Relaxed surfaces of TlPr3O6 (Ia-3)

Miller indices refer to the conventional cell with roughly a = 11.1 Å. A slab's termination, or an adsorbate's site, needn't be the most stable one. Unless it was free, the lattice is the bulk crystal's, which may come from another functional.

A (111) slab (96 O, 48 Pr and 16 Tl atoms), relaxed in r2SCAN:
160
Lattice="15.7357 0 0 7.8678 13.6275 0 0 0 27.3601" pbc="T T F"
O 15.668 2.108 7.801
O 21.812 12.515 7.801
O 9.727 12.632 7.801
Tl 0 0 8.072
O 3.998 2.15 8.089
O 11.875 2.388 8.089
O 7.731 9.09 8.089
O 7.707 2.335 8.252
O 9.859 5.507 8.252
O 6.037 5.785 8.252
O 13.31 5.482 8.49
O 20.069 8.785 8.49
O 13.829 12.987 8.49
Pr 9.826 3.217 8.619
Pr 5.741 3.509 8.619
Pr 8.036 6.901 8.619
Pr 12.083 0.126 8.684
Pr 1.936 3.1 8.684
Pr 9.584 10.401 8.684
Tl 7.785 0.188 9.039
Pr 13.893 3.202 9.008
Tl 11.68 6.648 9.039
Tl 4.138 6.791 9.039
Pr 21.751 10.431 9.008
Pr 11.562 13.622 9.008
Pr 15.356 6.633 9.193
Pr 18.048 9.982 9.193
Pr 13.802 10.639 9.193
O 17.394 7.751 9.415
O 13.751 8.316 9.415
O 16.061 11.188 9.415
O 9.823 0.722 9.513
O 3.581 4.759 9.513
O 10.199 8.146 9.513
O 15.983 4.429 9.723
O 11.58 11.199 9.723
O 19.644 11.627 9.723
O 13.585 1.05 9.999
O 1.985 1.338 9.999
O 8.034 11.24 9.999
O 6.059 3.402 10.938
O 9.76 3.546 10.938
O 7.784 6.68 10.938
O 7.564 0.055 11.392
O 13.628 3.707 11.379
O 11.906 6.523 11.392
O 4.134 7.05 11.392
O 21.447 9.949 11.379
O 12.132 13.599 11.379
O 15.407 6.774 11.484
O 17.901 9.956 11.484
O 13.899 10.525 11.484
Pr 9.585 1.285 11.882
Pr 4.188 4.684 11.882
Pr 17.647 7.605 11.861
Pr 9.83 7.658 11.882
Pr 13.499 8.17 11.861
Pr 16.062 11.48 11.861
Tl 15.688 4.47 12.048
Tl 11.763 11.434 12.048
Tl 19.756 11.351 12.048
Tl 7.868 4.542 12.068
Pr 2.213 1.019 12.278
Pr 5.865 1.427 12.312
Pr 13.747 1.407 12.278
Pr 11.568 4.366 12.312
Pr 6.171 7.835 12.312
Pr 7.644 11.201 12.278
O 15.943 2.247 12.613
O 9.71 12.324 12.613
O 21.553 12.684 12.613
O 17.763 5.331 12.724
O 11.471 9.206 12.724
O 17.973 12.718 12.724
O 11.54 2.012 12.994
O 3.84 2.627 12.994
O 8.223 8.988 12.994
O 7.942 2.508 13.156
O 6.068 5.495 13.156
O 9.593 5.624 13.156
O 14.011 8.003 14.204
O 17.535 8.132 14.204
O 15.661 11.12 14.204
O 15.381 4.639 14.367
O 19.763 11 14.367
O 12.063 11.615 14.367
O 5.631 0.909 14.636
O 12.133 4.422 14.636
O 5.84 8.296 14.636
O 2.05 0.944 14.747
O 13.893 1.303 14.747
O 7.66 11.38 14.747
Pr 17.433 5.792 15.048
Pr 12.036 9.262 15.048
Pr 17.739 12.201 15.048
Pr 15.96 2.426 15.082
Pr 9.857 12.22 15.082
Pr 21.39 12.608 15.082
Tl 11.841 2.194 15.312
Tl 3.847 2.276 15.312
Tl 15.736 9.085 15.292
Tl 7.915 9.158 15.312
Pr 7.542 2.148 15.499
Pr 10.105 5.458 15.499
Pr 5.957 6.022 15.499
Pr 13.773 5.969 15.478
Pr 19.415 8.943 15.478
Pr 14.019 12.342 15.478
O 9.705 3.103 15.876
O 5.703 3.672 15.876
O 8.196 6.853 15.876
O 11.472 0.028 15.981
O 2.157 3.678 15.981
O 19.47 6.578 15.968
O 11.697 7.105 15.968
O 9.975 9.921 15.981
O 16.04 13.572 15.968
O 15.819 6.948 16.422
O 13.843 10.081 16.422
O 17.545 10.226 16.422
O 15.569 2.388 17.361
O 21.619 12.29 17.361
O 10.019 12.578 17.361
O 3.959 2.001 17.637
O 12.023 2.429 17.637
O 7.621 9.198 17.637
O 13.405 5.481 17.847
O 20.022 8.868 17.847
O 13.78 12.906 17.847
O 7.542 2.439 17.945
O 9.852 5.312 17.945
O 6.209 5.876 17.945
Pr 9.801 2.988 18.167
Pr 5.555 3.645 18.167
Pr 8.247 6.994 18.167
Tl 19.466 6.836 18.321
Tl 11.923 6.979 18.321
Tl 15.818 13.44 18.321
Pr 12.041 0.006 18.352
Pr 1.852 3.197 18.352
Pr 9.71 10.425 18.352
Pr 14.019 3.226 18.676
Pr 15.567 6.726 18.741
Pr 17.862 10.119 18.741
Pr 13.777 10.41 18.741
Pr 21.668 10.528 18.676
Pr 11.52 13.501 18.676
O 9.775 0.64 18.87
O 3.535 4.842 18.87
O 10.294 8.145 18.87
O 17.567 7.842 19.108
O 13.744 8.12 19.108
O 15.896 11.292 19.108
Tl 0 0 19.288
O 15.873 4.538 19.271
O 11.729 11.24 19.271
O 19.605 11.477 19.271
O 13.876 0.995 19.559
O 1.792 1.113 19.559
O 7.936 11.519 19.559

A (110) slab (48 O, 24 Pr and 8 Tl atoms), relaxed in r2SCAN with the first 33 atoms held:
80
Lattice="9.6361 0 0 -3.212 9.085 0 0 0 29.9075" pbc="T T F"
Pr 8.238 1.43 11.969
Pr 1.814 5.972 11.969
O 2.159 3.614 12.085
O 0.912 8.253 12.09
O 0.912 0.878 12.171
Pr 4.61 3.554 12.223
O 4.124 9.038 13.611
Pr 7.822 4.69 13.681
O -2.489 7.051 13.698
O 3.935 1.947 13.849
Tl 1.606 2.271 13.936
Tl 4.818 6.814 13.936
O -0.723 2.596 14.022
O 2.489 6.577 14.173
Pr 1.814 8.938 14.19
O 5.512 4.589 14.26
Pr 8.238 0.989 15.648
O 2.3 3.664 15.7
O 1.053 0.928 15.786
O -0.912 5.374 15.781
Pr 4.61 3.113 15.903
Pr -1.814 7.655 15.903
O 5.371 7.745 16.024
O 0.524 8.116 16.019
O 5.9 1.119 16.105
Pr 1.398 5.825 16.157
O 5.701 4.455 17.545
O 8.583 2.268 17.632
Pr 1.398 2.418 17.615
O 2.688 6.998 17.783
Tl 4.818 0 17.869
Tl -1.606 4.542 17.869
O 3.736 2.087 17.956
O 5.417 0.848 7.942
Pr 1.78 5.472 7.918
O 4.118 5.437 8.022
O 5.745 8.445 8.01
Pr 4.576 3.108 8.173
O -0.512 5.693 8.219
Pr -1.775 7.62 8.174
O 2.163 3.335 8.284
Pr 7.695 1.282 8.363
O 6.781 3.54 8.562
Pr 4.64 6.967 9.646
O -0.719 8.998 9.62
O 2.137 6.778 9.745
O -0.539 2.379 9.916
Tl 4.798 0.004 9.956
Tl -1.564 4.522 9.963
O 6.985 6.732 10.057
O 7.076 0.116 10.281
Pr 1.77 2.135 10.264
O 4.213 2.28 10.278
Pr -1.401 7.822 11.747
O -0.55 5.488 11.768
O 4.272 5.919 11.816
O 6.938 3.367 11.875
O -2.13 6.738 18.125
Pr 5.016 6.654 18.109
O 0.732 4.619 18.233
O 1.061 1.089 19.55
Pr 4.996 3.241 19.581
O 0.578 8.173 19.577
O 5.959 1.023 19.837
Pr 8.309 1.418 19.832
Pr 1.695 6.057 19.816
O 3.963 5.342 19.914
O 5.423 8.135 19.911
O 7.327 3.704 20.001
Pr -1.781 7.798 20.292
O -0.251 5.995 21.087
Pr 4.546 0.123 21.512
O 3.764 2.444 21.463
Tl 1.709 1.96 21.568
Tl 4.621 6.774 21.605
O -0.309 2.476 21.842
O 2.69 7.329 21.843
Pr -1.515 4.518 21.936
O 6.54 6.22 21.905
O -0.881 9.028 22.094
